Relaxed surfaces of ThNi2Ge2 (I4/mmm)

Miller indices refer to the conventional cell with roughly a = 4.1 Å, c = 9.7 Å. A slab's termination, or an adsorbate's site, needn't be the most stable one. Unless it was free, the lattice is the bulk crystal's, which may come from another functional.

A (103) slab with N added as an adsorbate (Ge12NNi12Th6), relaxed in RPBE with the first 16 atoms held:
31
Lattice="2.1081 8.0017 0 -8.4323 0 0 0 0 22.0775" pbc="T T F"
Ge -4.215 7.007 6.929
Ge 0.001 7.007 6.929
Ni -6.324 1.398 7.102
Ni -2.107 1.398 7.102
Ge -4.216 2.42 7.25
Ge 0.001 2.42 7.25
Th -6.324 4.789 7.438
Th -2.108 4.789 7.438
Ni -6.323 7.959 7.631
Ni -2.107 7.959 7.631
Ni -4.217 6.056 9.265
Ni -0.001 6.056 9.265
Ge -4.215 3.682 9.632
Ge 0.001 3.682 9.632
Th -6.324 1.337 9.789
Th -2.108 1.337 9.789
Ge -2.111 6.99 9.919
Ge -6.321 6.948 9.978
Ni -2.106 4.576 10.214
Ni -6.322 4.57 10.382
Ni 0.01 2.74 11.919
Ni -4.268 2.85 11.91
Ge -4.246 0.453 12.156
Ge 0.034 0.268 12.33
Th -4.091 5.93 12.317
Th -0.131 5.957 12.315
Ni -2.093 1.217 12.536
Ni -6.341 1.366 12.509
Ge -2.111 3.551 12.604
Ge -6.354 3.742 12.735
N -2.103 5.374 13.247

A (103) slab with N added as an adsorbate (Ge12NNi12Th6), relaxed in RPBE with the first 16 atoms held:
31
Lattice="2.1081 8.0017 0 -8.4323 0 0 0 0 22.0775" pbc="T T F"
Ge -4.215 7.007 6.929
Ge 0.001 7.007 6.929
Ni -6.324 1.398 7.102
Ni -2.107 1.398 7.102
Ge -4.216 2.42 7.25
Ge 0.001 2.42 7.25
Th -6.324 4.789 7.438
Th -2.108 4.789 7.438
Ni -6.323 7.959 7.631
Ni -2.107 7.959 7.631
Ni -4.217 6.056 9.265
Ni -0.001 6.056 9.265
Ge -4.215 3.682 9.632
Ge 0.001 3.682 9.632
Th -6.324 1.337 9.789
Th -2.108 1.337 9.789
Ge -2.111 7 9.884
Ge -6.324 6.94 9.993
Ni -2.103 4.615 10.308
Ni -6.325 4.55 10.352
Ni 0.03 2.814 11.93
Ni -4.271 2.916 11.968
Ge 0.03 0.344 12.274
Ge -4.239 0.503 12.318
Th -4.056 6.036 12.341
Th -0.171 6.044 12.337
Ni -2.076 1.305 12.443
Ni -6.344 1.444 12.467
Ge -2.098 3.622 12.588
Ge -6.355 3.839 12.752
N -2.117 6.751 13.212
